Relaxed structures from a DFT study of interstitial H near the interface of SiO2 on Si0.75Ge0.25(110) strained to Si

They can include metastable forms and reference structures, such as a clean host or a free molecule. Learned potentials proposed many of the starting structures, and made any amorphous part.

A periodic cell (Ge24H7O73Si128, charge +1), relaxed in HSE06:
232
Lattice="10.8886 0 0 0 11.5491 0 -0.1192 0.8476 31.2664" pbc="T T T"
Si 7.693 2.158 0.433
Si 1.527 4.09 0.522
Si 1.507 0.314 0.61
Si 7.987 6.069 0.609
Si 2.865 6.044 0.671
Si 1.457 7.898 0.659
Si 2.728 9.869 0.717
Si 6.571 0.14 0.817
Si 2.912 2.195 0.758
Si 6.714 8.019 0.848
Si 8.081 9.915 0.803
Si 6.638 4.189 0.857
H 8.998 2.109 1.355
Si 0.102 4.185 2.488
Si 9.492 6.024 2.472
Si 0.084 0.238 2.55
Ge 0.022 7.949 2.583
Si 9.533 9.92 2.634
Si 4.021 6.038 2.716
Si 3.989 9.884 2.705
Si 5.338 0.235 2.779
Si 4.037 2.165 2.785
Si 9.749 2.21 2.82
Ge 5.39 4.107 2.846
Ge 5.405 7.975 2.806
Si 1.326 4.17 4.539
Si 8.215 6.042 4.507
Si 1.28 0.243 4.598
Si 6.782 0.261 4.616
Si 8.131 2.186 4.561
Si 2.694 6.059 4.629
Si 1.3 7.935 4.631
Ge 8.194 9.889 4.621
Ge 2.631 2.191 4.664
Si 6.858 4.143 4.684
Si 6.829 7.934 4.688
Ge 2.676 9.872 4.668
Si 10.862 0.225 6.539
Ge 9.492 2.16 6.541
Ge -0.009 4.152 6.523
Si 4.097 6.044 6.53
Si 9.503 6.085 6.481
Si 5.468 0.248 6.572
Ge 4.092 2.201 6.609
Si 5.479 4.143 6.581
Si -0.018 7.972 6.569
Si 5.456 7.962 6.597
Si 4.104 9.883 6.593
Si 9.518 9.877 6.601
Ge 8.135 6.055 8.442
Ge 1.358 0.257 8.497
Si 6.8 0.255 8.502
Si 2.71 2.214 8.546
Si 8.127 2.181 8.507
Si 1.347 4.101 8.505
Si 6.783 4.097 8.514
Ge 2.726 6.047 8.492
Si 1.345 7.991 8.493
Si 6.763 7.999 8.548
Si 2.75 9.863 8.52
Si 8.155 9.891 8.517
Si 9.499 2.18 10.419
Si -0.003 4.077 10.428
Si 4.085 6.082 10.447
Ge 9.557 6.056 10.416
Si 0.026 8.016 10.446
Si 9.522 9.894 10.429
Si 4.018 2.195 10.478
Ge 5.42 4.118 10.474
Si 5.438 7.98 10.495
Si 4.044 9.852 10.485
Si -0.028 11.812 10.457
Ge 5.41 11.807 10.455
Si 8.138 2.186 12.338
Si 2.683 2.179 12.403
Si 1.328 4.094 12.365
Si 6.79 4.087 12.424
Ge 8.141 6.047 12.398
Ge 2.681 6.061 12.366
Si 1.314 8.017 12.419
Si 6.75 7.986 12.448
Si 2.715 9.893 12.429
Ge 8.167 9.893 12.399
Si 1.353 11.797 12.371
Si 6.783 11.829 12.411
Si 4.062 2.164 14.307
Ge 9.529 2.211 14.265
Si 0.016 4.147 14.306
Si 5.427 4.065 14.334
Ge 4.107 6.062 14.342
Si 9.54 6.059 14.317
Si 5.423 11.82 14.328
Si -0.022 7.976 14.363
Si 5.432 8.031 14.404
Si 4.038 9.915 14.396
Si 9.491 9.857 14.387
Ge 0.021 11.773 14.356
Si 1.465 4.093 16.158
Ge 8.082 6.05 16.2
Si 2.782 2.161 16.26
Ge 8.206 2.188 16.281
Si 6.747 4.084 16.26
Si 2.729 6.03 16.272
Si 8.082 9.904 16.268
Si 1.359 11.843 16.339
Si 6.761 11.821 16.256
Ge 1.306 7.968 16.373
Si 6.697 8.016 16.395
Si 2.712 9.919 16.376
Si 0.198 4.193 18.076
Si 9.522 5.933 18.058
Si 4.119 2.173 18.205
Si 9.677 2.325 18.189
Si 5.447 4.098 18.221
Si 4.041 5.979 18.204
Si 9.41 9.972 18.18
Si 5.454 11.791 18.209
Si 10.658 7.972 18.258
Si -0.028 11.809 18.264
Si 5.284 7.941 18.365
Si 4.004 9.971 18.374
H 3.195 2.168 19.376
O 8.649 2.749 19.403
O 8.604 5.492 19.356
O 1.053 4.339 19.49
O 6.433 11.729 19.53
O 6.394 4.089 19.572
O 3.119 5.967 19.562
O 8.528 10.117 19.567
O 0.864 11.585 19.625
O 3.13 10.272 19.747
O 6.086 7.682 19.798
Si 7.965 4.12 19.934
Si 1.923 5.335 20.432
Si 0.291 7.924 20.535
Si 7.42 10.865 20.467
Si 1.782 10.649 20.576
O 1.032 6.552 21.003
O 1.088 9.256 20.996
H 9.864 7.955 21.198
Si 6.104 8.197 21.324
O 6.642 9.72 21.301
O 8.236 4.135 21.499
O 8.07 11.898 21.523
O 2.51 4.514 21.678
O 1.979 11.462 21.946
O 4.629 8.218 22.007
O 6.987 7.222 22.288
O 3.1 2.105 22.59
O 4.956 3.979 22.595
Si 3.361 3.689 22.743
Si 8.714 4.599 22.945
Si 7.699 0.832 23.018
O 6.606 2.01 23.036
O 9.177 6.157 23.016
Si 2.088 0.98 23.149
O 9.961 3.714 23.431
Si 8.099 7.279 23.477
O 0.708 1.687 23.616
Si 6.084 3.412 23.621
Si 4.449 8.341 23.61
O 8.422 8.869 23.654
O 9.035 1.272 23.783
O 7.37 4.371 23.842
O 7.022 11.162 23.799
O 3.216 9.29 23.985
Si 10.216 2.291 24.157
O 4.111 6.876 24.232
O 5.827 8.917 24.25
O 2.934 4.055 24.273
Si 7.233 9.706 24.41
O 2.676 11.784 24.466
H 0.395 9.193 24.725
O 0.79 10.057 24.831
O 7.827 6.865 25.042
Si 2.384 10.271 24.964
O 5.337 3.271 25.064
Si 3.888 3.802 25.562
O 10.147 2.557 25.767
Si 3.602 6.699 25.76
O 1.998 6.943 25.87
O 7.594 9.91 25.973
O 10.289 7.186 26.131
O 9.091 4.91 26.313
O 3.999 5.234 26.318
Si 8.815 6.5 26.267
O 3.239 2.694 26.53
O 2.858 10.031 26.503
H 6.697 12.253 26.499
O 4.348 7.842 26.611
Si 9.458 3.46 26.911
Si 0.797 7.041 26.938
Si 6.771 10.878 26.988
O 5.302 10.281 27.175
Si 4.062 9.286 27.279
O 8.082 2.828 27.516
O 8.137 7.037 27.63
O 1.315 1.317 27.791
Si 2.595 2.283 27.932
O 0.834 5.768 27.908
O 1.019 8.301 27.913
O 10.416 3.598 28.217
O 7.468 10.848 28.451
O 9.839 12.023 28.57
O 2.123 3.624 28.715
O 9.683 9.416 28.726
Si 7.343 3.367 28.839
Si 0.746 4.463 28.822
O 7.237 4.958 28.843
O 3.651 1.461 28.852
O 3.856 8.928 28.853
O 5.846 2.796 28.967
Si 7.393 6.548 28.96
Si 0.512 12.121 28.97
O 5.92 7.199 29.087
Si 0.358 9.183 29.068
O 1.097 10.622 29.144
Si 8.92 10.793 29.093
Si 4.76 8.028 29.849
Si 4.754 2.032 29.868
O 8.165 2.918 30.185
O 8.307 6.896 30.272
O 0.637 1.317 30.412
O 0.528 4.848 30.385
O 0.475 8.524 30.539
O 5.492 0.879 30.732
O 3.786 7.01 30.655
O 8.851 10.889 30.703
O 4.02 3.033 30.91
O 5.509 9.015 30.886
H 3.559 10.731 30.852
H 5.543 5.068 31.006

A periodic cell (Ge24H7O73Si128, net moment 1 μB), relaxed in HSE06:
232
Lattice="10.8886 0 0 0 11.5491 0 -0.1192 0.8476 31.2664" pbc="T T T"
Si 8.065 2.114 0.333
Si 1.475 4.087 0.546
Si 1.476 0.332 0.634
H 9.54 2.141 0.595
Si 7.988 6.05 0.614
Si 2.861 6.024 0.686
Si 1.487 7.907 0.687
Si 2.733 9.901 0.741
Si 6.705 0.244 0.792
Si 2.893 2.215 0.758
Si 8.069 9.902 0.81
Si 6.827 4.054 0.852
Si 6.714 8 0.86
Si 0.037 4.139 2.508
Si 9.505 6.034 2.473
Si 0.02 0.298 2.561
Ge 0.029 7.959 2.596
Si 9.538 9.929 2.634
Si 5.407 0.262 2.736
Si 4.069 5.997 2.705
Si 4.036 9.915 2.703
Si 4.064 2.166 2.767
Si 9.588 2.216 2.808
Ge 5.473 4.073 2.794
Ge 5.405 7.969 2.815
Si 1.319 4.164 4.52
Si 8.216 6.04 4.507
Si 1.269 0.254 4.575
Si 6.788 0.281 4.629
Ge 2.64 2.192 4.642
Si 8.154 2.19 4.649
Si 2.715 6.036 4.612
Si 1.342 7.938 4.619
Ge 8.194 9.899 4.621
Si 6.864 4.133 4.698
Si 6.836 7.937 4.694
Ge 2.693 9.899 4.656
Si -0.015 0.231 6.539
Ge 0.002 4.146 6.522
Si 4.098 6.045 6.531
Si 9.518 6.085 6.474
Si 5.469 0.248 6.575
Ge 4.09 2.203 6.601
Ge 9.496 2.159 6.606
Si 5.477 4.147 6.584
Si 0.003 7.973 6.555
Si 5.456 7.965 6.599
Si 4.104 9.887 6.596
Si 9.532 9.878 6.594
Ge 8.143 6.057 8.435
Ge 1.362 0.256 8.499
Si 6.806 0.256 8.505
Si 2.713 2.215 8.543
Si 1.35 4.103 8.507
Si 6.789 4.098 8.515
Ge 2.727 6.05 8.495
Si 1.345 7.993 8.495
Si 6.768 8.001 8.547
Si 2.753 9.862 8.526
Si 8.165 9.891 8.512
Si 8.133 2.183 8.553
Si 0 4.078 10.434
Si 4.087 6.084 10.449
Ge 9.556 6.056 10.416
Si 0.026 8.017 10.448
Si 9.523 9.896 10.432
Si 4.021 2.195 10.476
Si 9.502 2.181 10.455
Ge 5.424 4.121 10.475
Si 5.444 7.981 10.498
Si 4.047 9.851 10.491
Si -0.024 11.813 10.462
Ge 5.414 11.805 10.457
Si 2.686 2.18 12.403
Si 8.137 2.187 12.365
Si 1.33 4.095 12.371
Si 6.788 4.088 12.428
Ge 8.142 6.047 12.399
Ge 2.683 6.063 12.37
Si 1.313 8.018 12.422
Si 2.717 9.892 12.435
Ge 8.168 9.894 12.403
Si 1.355 11.797 12.375
Si 6.781 11.829 12.417
Si 6.751 7.987 12.454
Si 4.059 2.164 14.31
Ge 9.528 2.212 14.287
Si 0.016 4.148 14.313
Si 5.425 4.066 14.336
Ge 4.104 6.064 14.35
Si 9.539 6.059 14.321
Si 5.422 11.82 14.334
Si -0.024 7.977 14.366
Si 5.432 8.03 14.411
Si 4.036 9.914 14.403
Si 9.489 9.858 14.392
Ge 0.021 11.773 14.361
Si 1.46 4.093 16.169
Ge 8.082 6.05 16.206
Si 2.776 2.16 16.263
Ge 8.204 2.188 16.302
Si 6.745 4.085 16.261
Si 2.724 6.032 16.28
Si 8.081 9.904 16.276
Si 1.353 11.842 16.347
Si 6.759 11.821 16.263
Ge 1.302 7.969 16.379
Si 6.696 8.014 16.403
Si 2.709 9.919 16.383
Si 0.197 4.191 18.089
Si 9.52 5.932 18.067
Si 4.115 2.173 18.205
Si 9.672 2.326 18.209
Si 5.442 4.098 18.215
Si 4.036 5.977 18.211
Si 9.403 9.971 18.192
Si 5.451 11.791 18.213
Si 10.655 7.972 18.267
Si -0.034 11.809 18.273
Si 5.278 7.94 18.371
Si 4.001 9.971 18.379
H 3.196 2.171 19.381
O 8.657 2.755 19.434
O 8.6 5.495 19.366
O 1.052 4.336 19.505
O 6.428 11.734 19.536
O 6.389 4.084 19.566
O 3.124 5.955 19.577
O 8.518 10.114 19.579
O 0.863 11.584 19.632
O 6.072 7.679 19.809
O 3.13 10.273 19.756
Si 7.955 4.125 19.944
Si 1.924 5.33 20.447
Si 0.291 7.921 20.542
Si 7.408 10.865 20.476
Si 1.78 10.648 20.583
O 1.035 6.552 21.011
O 1.087 9.255 20.999
H 9.866 7.951 21.209
Si 6.087 8.197 21.334
O 6.617 9.723 21.303
O 8.19 4.157 21.513
O 8.057 11.894 21.535
O 2.505 4.512 21.699
O 4.614 8.211 22.021
O 1.976 11.463 21.951
O 6.979 7.226 22.291
O 3.098 2.1 22.599
O 4.949 3.981 22.617
Si 3.356 3.685 22.766
Si 7.691 0.832 23.031
O 6.605 2.016 23.044
Si 8.695 4.605 22.956
O 9.165 6.162 23.021
Si 2.081 0.978 23.157
O 9.947 3.708 23.404
Si 8.094 7.293 23.478
O 0.7 1.691 23.612
Si 6.077 3.411 23.644
Si 4.435 8.335 23.627
O 8.409 8.886 23.637
O 9.032 1.267 23.788
O 7.004 11.168 23.812
O 7.363 4.372 23.868
O 3.205 9.288 23.999
Si 10.208 2.297 24.155
O 4.097 6.87 24.246
O 2.926 4.037 24.296
O 5.817 8.915 24.252
Si 7.221 9.708 24.415
O 2.662 11.778 24.472
O 0.779 10.063 24.837
H 0.353 9.21 24.913
O 7.825 6.897 25.044
Si 2.373 10.267 24.983
O 5.325 3.254 25.079
Si 3.878 3.781 25.591
O 10.139 2.588 25.754
Si 3.59 6.683 25.776
O 1.984 6.912 25.885
O 7.593 9.898 25.974
O 10.288 7.254 26.138
O 9.132 4.962 26.283
O 3.997 5.22 26.33
Si 8.82 6.544 26.273
O 2.851 10.023 26.516
O 3.228 2.672 26.553
O 4.33 7.832 26.622
H 6.72 12.23 26.556
Si 9.414 3.491 26.884
Si 0.786 7.037 26.956
Si 6.776 10.845 27.018
O 5.297 10.263 27.17
Si 4.053 9.275 27.298
O 7.978 2.894 27.358
O 8.129 7.069 27.629
O 1.286 1.302 27.789
O 0.755 5.753 27.906
O 1.058 8.282 27.937
Si 2.562 2.268 27.955
O 10.336 3.592 28.221
O 7.472 10.764 28.474
O 9.826 11.983 28.579
Si 7.215 3.379 28.704
O 2.058 3.621 28.692
O 9.714 9.379 28.726
O 5.679 2.899 28.79
Si 0.678 4.448 28.828
O 7.223 4.976 28.78
O 3.596 1.457 28.907
O 3.85 8.924 28.87
Si 7.383 6.557 28.957
Si 0.498 12.106 28.982
O 5.91 7.21 29.084
Si 0.387 9.168 29.089
O 1.109 10.614 29.147
Si 8.93 10.74 29.113
Si 4.737 2.116 29.847
Si 4.747 8.013 29.869
O 8.001 2.776 29.963
O 8.298 6.897 30.265
O 0.626 1.308 30.415
O 0.491 4.842 30.39
O 0.51 8.52 30.559
O 5.595 1.055 30.712
O 3.77 6.981 30.652
O 8.873 10.816 30.718
O 3.973 3.099 30.882
O 5.484 8.997 30.914
H 3.558 10.791 30.867
H 5.713 4.938 31.012

A periodic cell (Ge24H7O73Si128, net moment 1 μB), relaxed in HSE06:
232
Lattice="10.8886 0 0 0 11.5491 0 -0.1192 0.8476 31.2664" pbc="T T T"
Si 8.004 2.163 0.528
Si 1.568 4.128 0.499
Si 1.57 0.293 0.591
Si 7.982 6.07 0.624
Si 2.908 6.054 0.658
Si 1.488 7.902 0.667
Si 2.788 9.859 0.694
Si 6.671 0.242 0.845
Si 2.927 2.213 0.75
Si 6.737 8.036 0.85
Si 8.084 9.941 0.807
Si 6.732 4.117 0.85
Si 9.796 2.212 2.013
Si 0.102 4.176 2.395
Si 0.091 0.269 2.458
Si 9.505 6.022 2.459
Ge 0.019 7.96 2.577
Si 9.552 9.946 2.616
Si 4.043 6.033 2.713
Si 4.009 9.909 2.703
Si 5.364 0.259 2.772
Si 4.05 2.18 2.78
Ge 5.426 4.106 2.817
Ge 5.405 7.987 2.797
H 8.784 2.217 3.434
Si 1.232 0.282 4.547
Si 1.28 4.156 4.484
Si 8.209 6.034 4.501
Ge 2.617 2.202 4.644
Si 2.667 6.044 4.602
Si 1.301 7.944 4.614
Ge 2.644 9.909 4.641
Ge 8.188 9.91 4.605
Si 6.706 0.235 4.678
Si 6.791 4.178 4.732
Si 6.832 7.94 4.677
Si 7.945 2.183 4.823
Si 10.844 0.237 6.52
Ge 10.861 4.15 6.499
Si 4.038 6.063 6.532
Si 9.491 6.088 6.474
Si 5.402 0.228 6.609
Ge 4.059 2.208 6.605
Ge 9.47 2.164 6.612
Si 5.415 4.175 6.607
Si 5.424 7.97 6.576
Si 10.858 7.978 6.555
Si 4.042 9.876 6.597
Si 9.504 9.885 6.589
Ge 8.111 6.062 8.431
Ge 1.33 0.261 8.486
Si 6.775 0.259 8.51
Si 2.682 2.219 8.543
Si 1.316 4.104 8.494
Si 6.757 4.104 8.516
Ge 2.682 6.06 8.5
Si 1.297 7.995 8.504
Si 6.734 8.005 8.531
Si 2.707 9.856 8.53
Si 8.133 9.895 8.506
Si 8.104 2.188 8.552
Si -0.03 4.08 10.424
Si 4.059 6.087 10.443
Ge 9.524 6.057 10.412
Si 9.491 9.9 10.427
Si 3.995 2.198 10.474
Si 9.471 2.184 10.455
Ge 5.398 4.124 10.477
Si -0.013 8.019 10.453
Si 5.417 7.984 10.487
Si 4.018 9.853 10.485
Ge 5.387 11.808 10.461
Si 10.835 11.816 10.453
Si 2.663 2.183 12.401
Si 8.114 2.189 12.365
Si 1.306 4.098 12.36
Si 6.764 4.09 12.43
Ge 8.116 6.048 12.397
Ge 2.66 6.065 12.366
Si 1.29 8.02 12.418
Si 6.728 7.989 12.443
Si 2.693 9.895 12.43
Ge 8.143 9.898 12.399
Si 1.332 11.799 12.365
Si 6.757 11.832 12.419
Si 4.04 2.167 14.307
Ge 9.512 2.215 14.281
Si 5.406 4.068 14.339
Si 0 4.151 14.307
Ge 4.086 6.066 14.343
Si 9.521 6.06 14.313
Si 5.401 11.822 14.334
Si -0.041 7.978 14.363
Si 5.414 8.033 14.401
Si 4.018 9.916 14.396
Si 9.472 9.86 14.383
Ge 0.005 11.775 14.354
Si 1.449 4.097 16.161
Ge 8.068 6.052 16.2
Si 2.765 2.164 16.262
Ge 8.191 2.19 16.293
Si 6.73 4.087 16.264
Si 2.716 6.034 16.277
Si 8.067 9.906 16.266
Si 1.346 11.845 16.337
Si 6.745 11.823 16.259
Ge 1.29 7.97 16.373
Si 6.683 8.017 16.391
Si 2.698 9.919 16.378
Si 0.186 4.195 18.082
Si 9.509 5.935 18.057
Si 4.105 2.175 18.206
Si 9.665 2.326 18.194
Si 5.435 4.1 18.226
Si 4.031 5.982 18.208
Si 9.401 9.974 18.173
Si 5.441 11.793 18.211
Si 10.646 7.973 18.259
Si -0.038 11.811 18.261
Si 5.279 7.943 18.365
Si 3.994 9.969 18.373
H 3.185 2.169 19.38
O 8.64 2.75 19.412
O 8.587 5.495 19.354
O 1.044 4.342 19.497
O 6.419 11.732 19.533
O 6.382 4.087 19.578
O 3.11 5.971 19.568
O 8.521 10.124 19.561
O 0.854 11.584 19.623
O 3.12 10.27 19.748
O 6.095 7.687 19.792
Si 7.954 4.123 19.936
Si 1.915 5.337 20.438
Si 0.281 7.926 20.535
Si 7.417 10.873 20.463
Si 1.773 10.65 20.574
O 1.023 6.555 21.007
O 1.077 9.258 20.996
H 9.855 7.958 21.199
Si 6.116 8.198 21.32
O 6.648 9.723 21.3
O 8.235 4.143 21.498
O 8.072 11.909 21.512
O 2.508 4.518 21.684
O 1.976 11.468 21.94
O 4.641 8.219 21.999
O 7.003 7.226 22.283
O 3.105 2.107 22.58
O 4.96 3.983 22.589
Si 3.366 3.692 22.745
Si 8.722 4.606 22.943
Si 7.707 0.841 23.01
O 6.62 2.023 23.028
O 9.191 6.162 23.007
Si 2.093 0.983 23.145
O 9.966 3.715 23.422
Si 8.116 7.286 23.474
O 0.716 1.693 23.61
Si 6.093 3.424 23.616
Si 4.467 8.344 23.603
O 8.437 8.877 23.637
O 9.047 1.273 23.772
O 7.376 4.386 23.837
O 7.028 11.168 23.783
O 3.238 9.298 23.975
Si 10.223 2.295 24.157
O 4.133 6.877 24.217
O 5.848 8.919 24.235
O 2.946 4.049 24.276
Si 7.251 9.714 24.398
O 2.687 11.785 24.455
H 0.398 9.2 24.839
O 0.81 10.063 24.82
O 7.854 6.875 25.04
Si 2.404 10.272 24.962
O 5.352 3.281 25.056
Si 3.905 3.805 25.567
Si 3.626 6.71 25.748
O 10.153 2.559 25.76
O 2.026 6.976 25.846
O 7.625 9.922 25.954
O 10.319 7.194 26.111
O 9.122 4.915 26.302
O 4.011 5.243 26.309
Si 8.845 6.505 26.268
H 6.739 0.718 26.484
O 3.279 2.688 26.532
O 2.885 10.029 26.494
O 4.387 7.854 26.584
Si 9.478 3.465 26.918
Si 0.827 7.04 26.921
Si 6.807 10.893 26.977
O 5.333 10.298 27.138
Si 4.101 9.294 27.265
O 8.109 2.841 27.527
O 8.181 7.047 27.631
O 1.38 1.297 27.782
O 0.886 5.74 27.845
Si 2.65 2.273 27.946
O 1.036 8.282 27.917
O 10.46 3.597 28.202
O 7.506 10.855 28.432
O 9.886 12.014 28.56
O 2.164 3.618 28.706
O 9.71 9.417 28.728
Si 0.792 4.463 28.803
O 3.906 8.933 28.833
O 3.721 1.477 28.866
Si 7.402 3.371 28.884
O 7.33 4.968 28.864
O 5.884 2.849 28.97
Si 7.44 6.559 28.973
Si 0.561 12.107 28.957
O 5.955 7.194 29.058
Si 0.383 9.174 29.073
O 1.139 10.603 29.12
Si 8.952 10.799 29.097
Si 4.813 8.038 29.835
Si 4.811 2.084 29.892
O 8.246 2.893 30.182
O 0.583 4.896 30.347
O 8.327 6.944 30.286
O 0.701 1.304 30.388
O 0.504 8.524 30.543
O 3.838 7.037 30.65
O 8.86 10.894 30.699
O 5.567 0.962 30.772
O 5.573 9.034 30.849
O 4.032 3.079 30.9
H 3.645 10.671 30.852
H 5.623 5.017 31.012

A periodic cell (Ge24H7O73Si128, charge -1), relaxed in HSE06:
232
Lattice="10.8886 0 0 0 11.5491 0 -0.1192 0.8476 31.2664" pbc="T T T"
H 9.625 2.788 0.125
Si 8.251 2.229 0.433
Si 1.466 4.096 0.571
Si 7.968 6.066 0.646
Si 1.462 0.337 0.656
Si 2.857 6.023 0.717
Si 1.489 7.91 0.708
Si 6.763 0.364 0.769
Si 2.881 2.22 0.772
Si 6.82 4.054 0.848
Si 2.729 9.91 0.756
Si 8.046 9.959 0.819
Si 6.722 8.032 0.864
Si 10.867 4.079 2.495
Si 9.506 6.019 2.479
Si 10.859 0.349 2.558
Si 9.396 2.2 2.603
Ge 0.008 7.961 2.6
Si 9.536 9.945 2.63
Si 5.441 0.282 2.717
Si 4.074 6.006 2.724
Si 4.049 9.943 2.704
Si 4.073 2.169 2.771
Ge 5.474 4.081 2.79
Ge 5.399 7.985 2.812
Si 1.294 4.157 4.488
Si 8.205 6.033 4.504
Si 1.248 0.266 4.554
Si 6.783 0.294 4.634
Ge 2.63 2.195 4.634
Si 8.18 2.175 4.611
Si 2.691 6.031 4.607
Si 1.338 7.946 4.612
Ge 2.681 9.916 4.643
Ge 8.185 9.908 4.615
Si 6.87 4.11 4.694
Si 6.836 7.939 4.688
Si -0.02 0.236 6.53
Ge -0.003 4.141 6.507
Si 4.088 6.041 6.52
Si 9.515 6.084 6.465
Si -0.004 7.976 6.549
Si 5.459 0.248 6.571
Ge 4.082 2.204 6.593
Ge 9.484 2.158 6.583
Si 5.473 4.146 6.572
Si 5.444 7.966 6.585
Si 4.092 9.89 6.586
Si 9.526 9.883 6.587
Ge 8.137 6.058 8.425
Ge 1.358 0.256 8.489
Si 6.8 0.259 8.498
Si 2.709 2.216 8.538
Si 8.133 2.184 8.536
Si 1.343 4.102 8.495
Si 6.783 4.098 8.506
Ge 2.722 6.048 8.487
Si 1.34 7.992 8.488
Si 6.76 8.002 8.536
Si 2.747 9.861 8.52
Si 8.158 9.892 8.505
Si 9.494 2.18 10.443
Si -0.005 4.077 10.425
Si 4.083 6.083 10.442
Ge 9.55 6.055 10.406
Si 0.022 8.016 10.442
Si 9.518 9.895 10.424
Si 4.016 2.195 10.471
Ge 5.421 4.12 10.468
Si 5.441 7.98 10.491
Si 4.043 9.85 10.485
Si -0.028 11.812 10.452
Ge 5.411 11.805 10.452
Si 2.683 2.179 12.4
Si 8.135 2.185 12.356
Si 1.324 4.093 12.363
Si 6.784 4.087 12.423
Ge 8.14 6.045 12.394
Ge 2.679 6.061 12.363
Si 1.309 8.017 12.417
Si 6.748 7.985 12.449
Si 2.714 9.891 12.43
Ge 8.165 9.893 12.398
Si 1.35 11.795 12.368
Si 6.777 11.828 12.414
Si 4.056 2.162 14.307
Ge 9.525 2.21 14.28
Si 0.014 4.146 14.308
Si 5.423 4.064 14.333
Ge 4.1 6.062 14.345
Si 9.536 6.057 14.317
Si 5.42 11.818 14.332
Si -0.025 7.975 14.363
Si 5.43 8.028 14.407
Si 4.033 9.912 14.4
Si 9.486 9.856 14.389
Ge 0.02 11.771 14.357
Si 1.46 4.091 16.164
Ge 8.079 6.048 16.204
Si 2.778 2.158 16.262
Ge 8.203 2.185 16.295
Si 6.743 4.082 16.26
Si 2.726 6.029 16.279
Si 8.079 9.901 16.276
Si 1.354 11.84 16.344
Si 6.756 11.818 16.263
Ge 1.301 7.967 16.376
Si 6.691 8.013 16.403
Si 2.71 9.916 16.384
Si 0.194 4.188 18.082
Si 9.517 5.928 18.063
Si 4.117 2.171 18.206
Si 9.67 2.322 18.201
Si 5.446 4.096 18.218
Si 4.036 5.973 18.211
Si 9.403 9.969 18.189
Si 5.452 11.788 18.216
Si 10.653 7.968 18.262
Si -0.033 11.806 18.268
Si 5.278 7.937 18.376
Si 3.998 9.969 18.384
H 3.199 2.169 19.383
O 8.657 2.749 19.429
O 8.603 5.49 19.367
O 1.048 4.331 19.5
O 6.429 11.729 19.54
O 6.393 4.082 19.571
O 3.123 5.947 19.577
O 8.524 10.118 19.581
O 0.858 11.581 19.631
O 6.075 7.674 19.813
O 3.128 10.277 19.762
Si 7.96 4.12 19.946
Si 1.921 5.322 20.443
Si 0.287 7.914 20.538
Si 7.412 10.863 20.479
Si 1.774 10.646 20.585
O 1.033 6.545 21.007
O 1.085 9.247 20.992
H 9.864 7.942 21.208
Si 6.094 8.19 21.339
O 6.627 9.716 21.303
O 8.208 4.146 21.513
O 8.058 11.892 21.54
O 2.498 4.5 21.693
O 4.62 8.21 22.022
O 1.954 11.455 21.958
O 6.984 7.218 22.297
O 3.08 2.088 22.597
O 4.94 3.961 22.606
Si 3.346 3.672 22.764
Si 7.688 0.824 23.039
O 6.601 2.007 23.049
Si 8.694 4.596 22.963
O 9.165 6.151 23.028
Si 2.067 0.968 23.169
O 9.938 3.696 23.425
Si 8.093 7.28 23.494
O 0.691 1.681 23.633
Si 6.067 3.404 23.642
Si 4.439 8.328 23.629
O 8.41 8.873 23.649
O 9.026 1.257 23.801
O 7.001 11.153 23.808
O 7.349 4.37 23.856
O 3.214 9.288 23.998
Si 10.199 2.288 24.185
O 4.091 6.86 24.235
O 2.917 4.028 24.289
O 5.823 8.901 24.254
Si 7.224 9.699 24.425
O 2.66 11.766 24.475
O 0.786 10.049 24.839
H 0.35 9.21 24.984
Si 2.379 10.255 24.994
O 5.315 3.255 25.073
O 7.821 6.879 25.056
Si 3.865 3.773 25.591
O 10.127 2.574 25.779
Si 3.578 6.682 25.767
O 1.977 6.941 25.865
O 7.599 9.896 25.978
O 10.272 7.24 26.146
O 9.121 4.938 26.295
O 3.971 5.216 26.321
Si 8.807 6.519 26.297
O 3.224 2.654 26.54
O 2.861 10.007 26.522
O 4.34 7.823 26.601
H 6.717 12.222 26.56
Si 9.41 3.476 26.925
Si 0.782 7.034 26.95
Si 6.782 10.84 27.031
O 5.306 10.246 27.17
Si 4.065 9.255 27.305
O 7.992 2.869 27.418
O 8.109 7.034 27.648
O 1.303 1.286 27.794
O 0.783 5.726 27.856
O 1.046 8.269 27.941
Si 2.578 2.255 27.958
O 10.356 3.592 28.241
O 7.482 10.76 28.479
O 9.84 11.972 28.58
O 2.079 3.614 28.678
O 9.715 9.376 28.739
O 5.685 2.941 28.817
Si 7.257 3.328 28.802
Si 0.709 4.452 28.826
O 3.627 1.46 28.899
O 7.34 4.931 28.885
O 3.866 8.883 28.866
Si 7.398 6.523 29.005
Si 0.51 12.096 28.991
O 5.898 7.133 29.098
Si 0.387 9.16 29.103
O 1.119 10.602 29.144
Si 8.936 10.742 29.134
Si 4.744 2.138 29.864
Si 4.757 7.975 29.882
O 7.963 2.632 30.046
O 8.294 6.948 30.295
O 0.64 1.3 30.417
O 0.563 4.907 30.365
O 0.523 8.515 30.57
O 5.584 1.078 30.736
O 3.758 6.977 30.674
O 8.875 10.814 30.733
O 3.941 3.113 30.876
O 5.506 8.979 30.895
H 3.548 10.79 30.876
H 5.691 4.987 31.025
